Relaxed structures: amorphous SiO2/HfO2 with an oxide layer of 75% Nd and 25% V

Each slab has the added oxide between SiO2 below and HfO2 above. Learned potentials melted, quenched and relaxed it. DFT then relaxed only its middle, for up to 12 steps.

A slab (Hf24Nd6O110Si24V2), relaxed in r2SCAN:
166
Lattice="10.5 0 0 0 10.5 0 0 0 30" pbc="T T F"
O 7.487 4.775 5.406
O 4.785 4.361 5.515
O 6.222 2.207 5.678
O 9.976 4.324 5.839
O 2.153 3.563 5.875
O 9.567 6.902 5.871
Si 6.265 3.812 5.964
O 1.538 8.068 6.091
O 0.274 1.742 6.165
Si 8.825 5.439 6.168
O 6.051 10.086 6.238
O 8.296 1.01 6.331
O 9.984 9.557 6.26
Si 0.625 3.317 6.409
Si 3.409 4.463 6.398
O 2.889 5.972 6.419
O 4.306 8.141 6.495
Si 10.488 8.053 6.609
Si 6.728 1.001 6.662
Si 9.77 0.587 6.752
Si 2.859 7.511 6.859
Si 5.507 8.925 7.241
O 6.395 3.799 7.584
O 8.242 5.737 7.655
O 6.797 7.999 7.679
O 3.838 4.085 7.932
O 0.604 3.731 7.963
O 6.477 1.127 8.289
O 0.049 7.833 8.26
O 9.853 0.628 8.359
O 2.609 7.785 8.443
Si 7.15 6.618 8.472
Si 5.287 4.387 8.594
O 4.895 9.647 8.559
O 5.663 5.964 8.66
Si 1.245 7.917 9.306
Si 5.842 0.152 9.415
Nd 9.51 3.209 9.558
Si 0.365 0.405 9.684
O 1.457 1.64 9.679
O 7.72 7.232 9.874
O 1.041 9.457 9.898
O 5.404 3.802 10.083
O 7.916 4.544 10.192
O 6.974 9.803 10.231
O 1.089 6.652 10.303
O 4.857 0.959 10.372
O 2.552 4.275 10.606
O 9.757 0.823 10.825
Si 6.957 8.285 10.822
Si 1.953 2.75 10.85
O 5.424 7.842 11.006
Si 6.738 3.831 11.065
Si 2.027 5.716 11.287
O 7.208 2.336 11.429
O 0.489 3.162 11.431
O 3.197 6.78 11.616
Si 4.066 0.621 11.72
O 3.525 9.559 11.681
O 2.876 1.789 11.808
Si 4.141 8.05 11.981
O 7.62 8.178 12.312
Si 9.646 1.018 12.463
O 6.435 4.535 12.518
O 1.208 5.309 12.618
O 0.52 0.346 13.029
O 9.36 2.484 13.043
O 8.362 0.144 13.051
O 4.894 0.82 13.083
V 0.129 3.972 13.281
O 4.596 7.864 13.501
Si 8.319 9.059 13.502
O 9.867 8.538 13.558
Nd 6.968 2.501 13.788
O 9.446 4.86 14.04
Nd 6.36 6.348 14.057
Si 0.484 9.603 14.127
O 1.994 9.204 14.409
O 0.957 3.314 14.541
Nd 3.389 0.872 14.77
O 7.425 8.809 14.815
O 4.311 5.418 14.907
O 4.928 2.438 15.286
O 6.939 4.521 15.419
Nd 3.272 7.442 15.445
O 10.266 10.209 15.428
O 8.5 2.259 15.668
O 4.368 9.724 15.867
O 1.415 6.168 16
Hf 5.164 4.18 16.136
O 5.626 7.236 16.245
Nd 9.743 4.093 16.351
Hf 6.068 9.082 16.49
Hf 9.207 0.727 16.671
O 7.303 0.191 17.138
O 0.17 2.01 17.283
Si 1.105 6.317 17.556
O 9.971 6.425 17.741
O 4.771 1.28 18.082
O 4.961 4.103 18.086
O 1.942 7.537 18.222
O 1.492 4.885 18.287
O 9.926 9.939 18.285
O 5.689 9.334 18.53
O 8.885 4.272 18.606
O 2.215 10.277 18.647
Hf 6.659 0.813 18.976
Hf 0.491 1.148 19.047
V 3.494 0.912 19.097
O 8.71 1.377 19.145
O 2.431 2.271 19.264
O 5.6 6.44 19.459
Hf 9.156 6.172 19.574
O 7.881 7.742 19.709
O 6.609 2.636 19.881
Hf 5.49 4.547 19.882
Hf 1.833 8.614 19.926
Hf 9.105 9.294 20.04
Hf 1.755 4.08 20.074
Hf 8.612 3.185 20.201
O 10.457 7.752 20.156
Hf 5.63 8.206 20.159
O 0.161 2.669 20.283
O 3.661 8.177 20.362
O 4.069 0.402 20.552
O 3.603 4.805 20.595
O 7.518 5.034 20.609
O 0.139 5.199 20.645
O 7.2 10.163 20.558
O 0.384 10.29 20.64
O 1.995 3.842 22.249
O 5.497 3.839 22.248
O 8.992 3.841 22.247
O 5.492 9.09 22.247
O 8.994 9.089 22.25
O 1.999 9.092 22.253
O 1.994 1.119 22.445
O 5.492 1.118 22.446
O 8.994 1.117 22.444
O 1.995 6.37 22.444
O 5.495 6.367 22.442
O 8.995 6.369 22.444
Hf 0.244 0.006 22.734
Hf 3.743 0.005 22.735
Hf 7.242 0.005 22.732
Hf 0.244 5.257 22.731
Hf 3.744 5.255 22.73
Hf 7.244 5.255 22.73
Hf 1.994 2.592 23.834
Hf 5.494 2.592 23.834
Hf 8.993 2.593 23.831
Hf 1.996 7.841 23.836
Hf 5.495 7.842 23.832
Hf 8.995 7.842 23.835
O 0.241 3.889 24.205
O 3.745 3.887 24.206
O 7.244 3.889 24.208
O 0.243 9.138 24.209
O 3.748 9.137 24.212
O 7.242 9.138 24.206
O 0.243 1.447 24.259
O 3.742 1.446 24.261
O 7.244 1.447 24.256
O 0.245 6.696 24.258
O 3.746 6.694 24.257
O 7.245 6.696 24.256

A slab (Hf24Nd6O110Si24V2), relaxed in r2SCAN:
166
Lattice="10.5 0 0 0 10.5 0 0 0 30" pbc="T T F"
O 8.751 1.072 5.403
O 0.899 1.515 5.519
O 9.747 3.645 5.61
O 7.981 8.925 5.68
O 6.188 0.344 5.88
O 3.649 1.097 5.934
O 9.071 6.394 5.886
Si 9.928 2.061 5.99
Si 7.746 10.481 6.12
O 7.373 4.471 6.259
Si 8.949 4.845 6.392
Si 2.13 1.106 6.518
Si 8.864 7.868 6.561
O 10.311 8.581 6.641
Si 5.07 1.144 6.733
O 5.533 2.681 6.899
O 1.906 10.106 7.094
Si 6.373 3.944 7.409
O 9.815 1.931 7.619
O 8.029 0.079 7.725
O 2.064 2.247 7.651
O 5.334 5.141 7.75
Si 0.784 9.171 7.778
O 9.45 4.824 7.949
O 8.181 7.773 8.046
O 4.922 0.519 8.233
O 1.421 7.861 8.463
Si 9.256 0.728 8.558
O 7.304 3.575 8.703
O 10.433 10.126 8.79
O 3.167 4.187 8.9
Si 4.35 5.271 9.019
Si 2.384 2.801 9.114
O 3.718 6.763 9.098
Si 8.624 4.396 9.249
Si 7.994 7.226 9.566
Si 2.387 7.445 9.73
Si 4.753 1.018 9.769
O 3.31 1.72 9.876
O 8.744 0.944 10.05
O 8.756 5.855 9.971
O 5.938 2.011 10.201
O 1.285 3.104 10.229
O 9.337 3.388 10.204
O 6.547 6.749 10.164
O 4.86 4.958 10.529
O 8.588 8.415 10.455
O 1.489 6.392 10.594
O 2.788 8.621 10.786
O 4.746 10.312 10.815
Si 0.06 3.322 11.222
Si 6.202 5.496 11.224
O 7.095 4.135 11.358
Si 8.973 1.002 11.645
Si 6.448 2.622 11.624
Si 3.896 9.341 11.774
Si 0.763 6.202 12.015
Si 8.985 8.489 12.006
O 10.204 1.98 12.051
O 0.129 4.7 12.082
O 7.611 1.636 12.241
O 5.021 8.263 12.23
O 10.175 7.403 12.319
O 9.343 10.041 12.268
O 5.261 2.729 12.652
O 6.166 6.08 12.734
O 7.707 8.159 12.945
O 3.342 10.015 13.133
O 1.886 6.206 13.211
Si 6.168 7.649 13.155
O 1.456 2.518 13.814
Nd 3.764 2.154 14.088
O 5.812 7.993 14.695
O 0.164 0.174 14.758
V 1.855 6.205 14.99
V 0.562 1.916 15.079
O 4.01 4.157 15.127
O 0.405 7.161 15.199
Nd 3.714 9.318 15.379
O 4.913 0.692 15.455
O 9.763 2.965 15.534
O 3.129 7.001 15.628
O 1.352 4.867 15.94
Hf 10.236 9.131 15.858
Nd 9.54 5.297 16.107
O 6.163 5.543 16.174
O 1.745 1.874 16.304
O 8.505 7.501 16.299
Si 4.979 4.398 16.365
Hf 6.544 7.404 16.559
Nd 6.726 0.866 16.791
O 1.474 9.119 16.845
O 5.828 3.075 16.872
O 8.875 10.098 16.868
O 5.265 8.891 17.109
O 4.144 4.691 17.774
Nd 1.789 3.512 18.021
O 10.036 4.775 18.178
O 0.165 7.349 18.708
O 6.793 7.416 18.712
O 7.164 2.181 18.837
O 3.713 2.311 18.841
Hf 1.808 8.607 18.79
O 6.75 10.131 18.781
O 10.376 2.28 18.864
O 7.136 4.741 18.872
O 3.548 7.423 18.863
Nd 8.819 8.871 18.933
Hf 5.413 3.502 18.984
Hf 5.138 8.856 19.25
O 3.326 9.977 19.179
Hf 8.779 3.545 19.254
O 0.536 9.942 19.478
O 1.823 5.052 19.981
Hf 0.092 6.173 20.338
Hf 7.006 0.87 20.443
Hf 3.641 1.079 20.395
Hf 10.45 1.057 20.427
O 5.126 5.015 20.371
Hf 3.469 6.169 20.411
Hf 7.033 6.154 20.357
O 8.941 4.981 20.638
O 8.725 10.37 20.587
O 5.271 10.271 20.75
O 5.355 2.326 20.822
O 8.736 7.44 20.809
O 1.807 1.889 20.869
O 8.741 2.336 20.922
O 1.763 7.534 20.852
O 5.313 7.519 20.863
O 0.032 1.1 22.527
O 3.533 1.095 22.525
O 7.037 1.094 22.525
O 3.531 6.343 22.529
O 7.032 6.345 22.527
O 0.039 6.351 22.532
O 0.034 3.628 22.718
O 3.534 3.621 22.722
O 7.036 3.621 22.721
O 0.036 8.877 22.721
O 3.534 8.87 22.724
O 7.036 8.871 22.722
Hf 1.782 2.51 23.007
Hf 5.284 2.508 23.009
Hf 8.786 2.509 23.011
Hf 1.784 7.758 23.016
Hf 5.284 7.757 23.012
Hf 8.786 7.76 23.011
Hf 0.035 5.094 24.113
Hf 3.533 5.093 24.113
Hf 7.035 5.092 24.111
Hf 0.035 10.346 24.111
Hf 3.535 10.344 24.109
Hf 7.036 10.344 24.11
O 1.783 1.139 24.48
O 5.284 1.136 24.482
O 8.783 1.137 24.486
O 1.782 3.944 24.537
O 5.285 3.944 24.535
O 8.786 3.945 24.538
O 1.785 6.387 24.492
O 5.283 6.386 24.485
O 8.782 6.386 24.483
O 1.785 9.198 24.539
O 5.285 9.195 24.536
O 8.786 9.195 24.538

A slab (Hf24Nd6O110Si24V2), relaxed in r2SCAN:
166
Lattice="10.5 0 0 0 10.5 0 0 0 30" pbc="T T F"
O 8.5 3.417 5.082
O 6.526 1.433 5.6
Si 7.221 2.867 6.002
O 3.839 0.305 6.17
O 5.876 3.805 6.215
Si 9.366 3.855 6.471
Si 5.399 0.698 6.567
O 9.153 5.465 6.624
O 0.466 3.497 6.691
O 6.089 9.77 6.834
O 1.533 9.385 7.021
Si 2.679 0.043 7.318
O 3.312 3.668 7.315
O 8.234 2.994 7.354
O 7.688 7.738 7.412
O 1.906 1.447 7.55
Si 4.943 3.433 7.525
Si 1.785 3.06 7.617
Si 8.811 6.591 7.745
O 5.182 1.82 7.757
O 10.291 7.312 7.937
Si 6.584 8.789 8.002
Si 1.046 8.331 8.2
O 2.461 7.602 8.643
O 5.242 8.067 8.624
O 5.672 4.279 8.705
O 3.459 9.999 8.664
O 8.081 5.749 8.942
O 1.367 3.552 9.113
O 7.314 9.8 9.051
Si 3.756 8.474 9.196
O 0.505 9.265 9.414
Si 6.918 4.84 9.661
O 7.925 3.712 10.411
Si 7.5 9.517 10.644
Si 1.355 3.689 10.711
O 3.77 8.421 10.788
O 8.827 8.576 10.791
O 6.3 5.576 10.92
Si 10.396 9.078 10.895
O 1.677 5.252 11.11
O 10.366 3.323 11.255
O 7.743 0.458 11.353
O 2.351 2.626 11.406
O 9.684 5.831 11.41
O 6.333 8.647 11.404
Si 9.092 4.277 11.472
O 0.749 7.88 11.583
O 10.329 0.013 11.682
Si 0.694 6.293 11.926
Si 4.794 8.391 12.035
Si 8.964 0.5 12.503
Nd 6.56 2.912 12.752
Nd 7.182 6.497 12.797
O 4.788 6.996 12.81
Si 2.961 2.617 12.92
O 4.257 3.559 12.902
O 8.325 4.393 12.869
O 4.452 9.564 13.033
O 8.729 1.776 13.386
O 8.688 9.636 13.354
O 3.206 1.16 13.548
O 1.14 6.127 13.477
O 5.867 1.154 13.869
O 1.892 3.341 13.926
Si 4.532 0.318 14.032
O 6.093 4.971 14.171
O 9.19 7.087 14.226
Nd 3.684 5.511 14.26
O 6.836 8.214 14.626
V 8.421 8.596 14.688
Si 1.097 2.875 15.308
Hf 0.132 6 15.319
O 10.493 4.077 15.385
O 0.405 1.426 15.463
O 4.301 10.339 15.577
Si 6.245 4.623 15.758
O 7.563 3.727 16.029
O 4.756 4.062 16.102
O 1.95 6.05 16.134
O 4.2 7.121 16.087
O 9.005 9.398 16.068
O 1.692 8.601 16.238
Nd 8.674 1.663 16.334
O 2.257 2.771 16.433
O 6.621 5.943 16.626
Si 2.702 7.426 16.696
O 6.733 0.632 16.789
O 9.493 6.523 16.948
Si 5.223 0.171 16.964
Nd 1.979 0.251 16.963
O 4.258 1.375 17.533
O 9.607 3.27 17.81
Hf 3.654 3.352 17.799
Hf 8.252 4.902 17.859
Hf 9.279 8.404 17.886
O 5.135 9.318 17.873
Hf 5.343 7.056 17.96
O 3.091 7.654 18.256
O 10.056 10.39 18.251
O 7.459 8.275 18.362
O 4.14 5.25 18.518
O 7.131 3.272 18.632
O 1.849 4.027 18.692
O 6.809 5.819 18.998
O 2.63 10.307 19.129
O 9.637 5.272 19.415
Hf 0.136 3.398 19.555
O 10.191 8.193 19.656
O 3.601 2.692 19.823
O 5.076 7.536 20.037
Nd 6.403 9.68 20
O 8.998 1.932 20.103
V 7.403 2.668 20.187
Hf 2.985 8.509 20.169
O 6.251 1.472 20.318
O 1.004 1.637 20.306
Hf 2.933 5.002 20.257
Hf 10.143 10.455 20.28
O 1.969 6.781 20.498
Hf 2.91 1.091 20.709
Hf 6.427 6.095 20.895
Hf 10.145 6.581 20.878
O 8.416 9.838 21.039
O 7.682 4.202 21.063
O 1.041 4.494 21.105
O 1.369 9.636 21.133
O 4.3 9.899 21.053
O 4.736 4.88 21.166
O 8.245 6.795 21.205
O 2.943 2.876 22.731
O 6.439 2.88 22.734
O 9.945 2.883 22.73
O 2.944 8.127 22.723
O 6.444 8.131 22.727
O 9.944 8.133 22.731
O 2.945 0.154 22.925
O 6.446 0.159 22.92
O 9.945 0.159 22.917
O 2.943 5.402 22.919
O 6.445 5.406 22.921
O 9.943 5.41 22.928
Hf 1.191 4.291 23.213
Hf 4.694 4.287 23.212
Hf 8.195 4.293 23.215
Hf 1.194 9.541 23.209
Hf 4.696 9.541 23.209
Hf 8.195 9.542 23.209
Hf 2.945 1.625 24.316
Hf 6.445 1.624 24.315
Hf 9.946 1.626 24.311
Hf 2.945 6.875 24.306
Hf 6.445 6.878 24.31
Hf 9.945 6.88 24.316
O 1.193 0.476 24.738
O 4.697 0.478 24.737
O 8.195 0.477 24.737
O 1.19 2.918 24.688
O 4.69 2.92 24.692
O 8.196 2.918 24.685
O 1.196 5.729 24.739
O 4.694 5.729 24.733
O 8.192 5.73 24.744
O 1.196 8.17 24.682
O 4.694 8.17 24.681
O 8.194 8.172 24.683

A slab (Hf24Nd6O110Si24V2), relaxed in r2SCAN:
166
Lattice="10.5 0 0 0 10.5 0 0 0 29" pbc="T T F"
O 1.021 2.878 5.039
O 8.848 3.365 5.018
O 9.662 0.844 5.169
O 3.728 3.622 5.204
O 1.872 5.429 5.225
O 8.555 5.945 5.248
O 8.934 8.699 5.166
O 5.6 1.878 5.507
O 6.349 4.383 5.5
Si 10.038 2.383 5.558
Si 2.183 3.877 5.634
Si 7.954 4.515 5.765
O 3.03 7.819 5.853
Si 8.817 10.15 5.901
Si 5.149 3.364 5.952
Si 9.135 7.288 5.967
O 4.617 9.996 6.021
O 7.244 10.468 6.017
O 0.26 7.228 6.145
Si 1.817 6.752 6.181
Si 5.798 0.552 6.397
Si 4.233 8.568 6.687
O 5.679 7.827 6.882
O 10.024 2.492 7.186
O 2.139 3.711 7.255
O 8.223 7.359 7.326
O 8.171 4.303 7.38
O 9.385 9.998 7.402
O 4.959 3.397 7.58
O 2.187 6.271 7.692
O 5.723 0.973 7.979
Si 9.48 3.697 8.128
Si 6.803 7.678 8.052
O 0.044 4.913 8.231
O 3.749 8.803 8.201
O 1.15 9.013 8.199
Si 1.66 4.864 8.287
Si 4.618 2.032 8.548
O 2.999 0.782 8.662
Si 10.202 9.527 8.683
Si 2.572 9.685 8.807
O 7.05 9.063 8.935
O 6.211 6.668 9.161
O 10.488 0.366 9.618
O 9.116 3.335 9.648
O 9.432 8.467 9.644
O 2.138 4.388 9.755
O 4.446 2.399 10.05
Si 7.992 8.967 10.28
O 2.605 9.262 10.384
Si 5.973 6.933 10.764
Nd 2.589 1.662 11.111
O 2.083 6.568 11.137
O 4.525 7.602 11.13
O 8.431 10.311 11.094
Si 9.916 0.483 11.163
Si 9.436 3.531 11.24
Si 1.807 4.978 11.269
O 7.194 7.947 11.254
O 6.146 5.51 11.416
Si 2.951 7.949 11.356
O 0.228 4.544 11.506
O 10.021 2.042 11.62
O 0.626 10.349 12.031
O 8.107 3.882 12.054
O 2.806 4.121 12.223
Si 6.789 4.716 12.691
O 2.473 8.544 12.763
O 3.694 1.847 12.905
O 5.503 3.796 13.116
O 10.314 8.18 13.232
Si 1.019 9.211 13.222
O 7.458 0.903 13.444
Si 3.953 3.373 13.357
O 7.347 5.715 13.775
Nd 8.603 7.478 14.544
O 1.417 10.113 14.476
O 3.456 3.713 14.83
V 7.43 0.861 15.03
O 4.202 7.458 15.532
O 7.457 9.349 15.532
O 7.477 2.573 15.648
O 9.231 0.683 15.691
O 5.738 0.798 15.661
O 9.607 5.852 15.803
O 1.01 2.431 15.95
O 2.032 5.893 16.006
Hf 0.794 0.425 16.169
O 10.31 8.572 16.2
Nd 9.409 3.604 16.266
Hf 2.386 3.88 16.525
Nd 4.585 9.612 16.525
V 3.524 6.756 16.878
Hf 0.428 6.824 16.974
O 2.593 0.225 17.1
Hf 8.636 9.597 17.176
Nd 6.201 2.304 17.603
O 3.821 5.161 17.579
O 2.314 7.78 17.627
O 0.647 4.439 17.702
O 3.49 2.782 17.874
O 8.35 7.761 17.896
O 10.282 0.129 17.975
O 4.821 7.625 18.032
O 7.406 0.251 18.206
O 8.426 3.624 18.325
O 4.907 0.39 18.506
O 0.169 7.067 18.942
Hf 3.003 0.992 19.018
O 5.804 4.093 19.045
O 1.313 2.101 19.347
Hf 3.876 4.106 19.545
Hf 0.359 3.938 19.69
Hf 8.791 7.371 19.768
O 1.861 10.02 19.816
Hf 0.065 0.48 19.926
O 2.015 4.945 19.928
Hf 5.613 7.399 19.886
Hf 6.261 0.105 20
O 7.154 6.092 19.991
Nd 2.088 7.625 20.043
O 6.868 2.002 20.084
Hf 7.545 3.953 20.068
O 7.129 8.777 20.093
O 3.973 2.231 20.41
O 9.457 5.336 20.428
O 9.675 9.182 20.445
O 9.593 2.295 20.477
O 4.266 5.965 20.453
O 4.497 9.093 20.478
O 0.457 0.425 22.076
O 5.71 0.428 22.096
O 0.458 3.92 22.08
O 5.708 3.926 22.095
O 0.458 7.425 22.078
O 5.71 7.422 22.094
O 3.182 0.424 22.283
O 8.429 0.421 22.28
O 3.183 3.92 22.286
O 8.428 3.922 22.273
O 3.184 7.425 22.285
O 8.43 7.421 22.27
Hf 4.3 2.172 22.581
Hf 9.546 2.172 22.558
Hf 4.301 5.673 22.578
Hf 9.548 5.671 22.558
Hf 4.298 9.175 22.578
Hf 9.546 9.171 22.557
Hf 1.705 0.421 23.666
Hf 6.965 0.42 23.677
Hf 1.709 3.919 23.668
Hf 6.965 3.921 23.675
Hf 1.709 7.423 23.666
Hf 6.967 7.419 23.673
O 0.415 2.171 24.033
O 0.416 5.673 24.032
O 0.413 9.177 24.032
O 5.669 9.175 24.049
O 2.857 2.169 24.102
O 5.671 2.176 24.055
O 8.113 2.173 24.091
O 2.856 5.672 24.095
O 5.669 5.673 24.054
O 8.114 5.672 24.089
O 2.855 9.172 24.099
O 8.113 9.166 24.091

A slab (Hf24Nd6O110Si24V2), relaxed in r2SCAN:
166
Lattice="10.5 0 0 0 10.5 0 0 0 30" pbc="T T F"
O 0.058 4.29 5.374
O 0.013 8.662 5.366
O 8.322 10.027 5.445
O 9.067 2.102 5.483
O 1.52 6.485 5.617
O 8.272 7.332 5.64
O 2.605 4.09 5.739
O 2.578 8.879 5.706
O 6.614 1.457 5.764
O 8.034 4.657 5.836
Si 9.26 3.594 6.043
Si 9.034 8.709 6.016
Si 8.101 0.973 6.119
Si 1.323 4.971 6.114
Si 1.286 8.006 6.094
O 4.821 10.1 6.129
O 4.25 2.17 6.223
O 4.728 7.453 6.26
Si 5.319 1.043 6.619
O 4.949 4.838 6.562
Si 8.076 6.075 6.643
Si 3.943 8.838 6.556
Si 3.852 3.66 6.652
Si 5.199 6.271 7.266
O 6.773 6.34 7.527
O 9.126 8.83 7.64
O 8.233 0.871 7.742
O 9.481 3.463 7.66
O 1.112 4.947 7.742
O 9.29 6.03 7.725
O 1.049 8.034 7.707
O 3.565 8.89 8.135
O 5.707 0.946 8.21
O 3.523 3.583 8.212
Si 10.117 4.784 8.364
Si 10.39 8.672 8.643
O 4.507 6.543 8.714
Si 7.152 0.854 8.961
O 1.491 1.993 8.988
O 0.25 10.178 9.026
Si 3.65 7.758 9.286
Si 2.788 2.947 9.478
O 6.919 9.826 9.591
O 2.272 7.083 9.738
O 10.438 5.178 9.909
Si 1.055 0.687 9.958
O 10.302 7.723 9.985
O 7.46 1.881 10.134
O 3.955 2.043 10.155
Si 0.874 6.518 10.322
O 2.454 10.454 10.43
O 4.551 8.395 10.454
O 2.34 4.002 10.638
Si 5.887 9.319 10.71
Si 3.654 0.813 11.142
O 0.11 0.96 11.268
O 5.074 0.065 11.482
O 6.907 5.026 11.85
O 1.395 6.129 11.815
O 6.671 8.496 11.808
Si 2.472 4.848 12.035
Nd 7.573 2.789 12.205
O 4.032 5.297 12.211
O 3.014 1.43 12.466
Si 10.079 0.237 12.686
O 9.982 9.122 12.66
Si 5.577 5.054 12.833
Nd 8.152 7.068 12.816
O 8.768 1.012 13.253
O 1.857 4.227 13.392
O 5.607 3.566 13.533
Nd 5.094 8.566 13.63
O 2.839 9.54 13.578
O 5.904 6.373 13.716
O 0.784 0.581 13.806
Si 2.452 0.627 13.782
O 9.229 3.619 13.789
O 10.034 6.461 14.119
O 7.389 8.631 14.296
Hf 0.204 4.631 14.461
Nd 0.841 8.446 14.524
O 3.004 1.496 14.977
O 4.868 10.135 15.409
O 4.187 7.673 15.646
Nd 8.961 1.866 15.656
Nd 4.741 2.653 15.69
Si 8.064 9.031 15.704
O 9.644 9.343 15.655
O 1.519 6.659 16.139
O 7.065 2.901 16.193
O 0.278 3.564 16.176
O 7.453 10.469 16.225
V 4.051 9.107 16.445
O 2.331 9.623 16.359
O 7.538 7.873 16.734
O 3.046 2.744 17.459
O 5.483 4.885 17.78
V 1.588 6.694 17.791
O 5.237 9.178 17.819
O 5.455 1.611 17.881
Hf 6.837 6.487 17.934
O 0.606 1.133 17.991
Hf 1.19 3.594 18.011
O 8.077 4.897 17.984
O 2.692 5.279 18.105
O 0.381 8.124 18.119
Hf 6.876 0.058 18.168
O 0.292 5.487 18.237
Hf 1.526 9.828 18.216
O 8.093 1.735 18.328
Hf 6.783 3.352 18.31
O 2.883 8.031 18.378
O 8.669 9.899 18.86
Hf 3.788 1.972 19.068
O 3.174 0.054 19.229
O 10.12 3.223 19.246
O 8.199 7.003 19.279
O 5.339 6.894 19.388
Hf 9.688 1.195 19.525
Hf 4.113 5.249 19.647
O 5.094 3.299 19.844
Hf 9.267 5.147 19.784
Hf 9.605 8.322 19.842
Hf 4.495 8.735 19.751
O 2.334 3.196 19.971
O 5.987 10.165 20.016
O 0.543 9.9 20.098
O 7.562 3.732 20.268
O 0.067 6.738 20.461
O 2.79 6.235 20.664
O 8.378 0.914 21.156
O 0.376 1.483 21.348
O 3.334 9.11 21.369
O 0.02 4.559 21.483
O 8.343 5.772 21.554
O 8.515 8.603 21.61
O 4.926 4.986 21.671
O 5.83 8.36 21.752
Hf 1.434 3.155 21.916
Hf 6.418 3.467 21.937
Hf 6.86 10.206 22.019
Hf 1.719 10.309 21.951
O 5.723 1.546 22.092
Hf 1.326 6.416 22.173
O 0.868 8.385 22.288
O 2.746 1.706 22.443
Hf 6.997 6.889 22.699
Hf 9.417 1.391 22.862
O 2.362 4.612 22.922
O 8.051 2.886 22.983
Hf 9.206 4.699 23.079
Hf 4.205 8.526 23.155
Hf 9.59 8.669 23.32
O 6.928 4.962 23.386
O 2.909 6.939 23.381
Hf 4.332 1.296 23.525
O 0.014 3.079 23.505
Hf 4.216 5.199 23.485
O 8.24 10.347 23.527
O 0.238 10.441 23.472
O 10.289 6.359 23.565
O 5.524 10.107 23.645
O 3.011 10.088 23.684
O 5.294 6.912 23.918
O 4.663 3.246 24
O 8.056 7.647 24.092
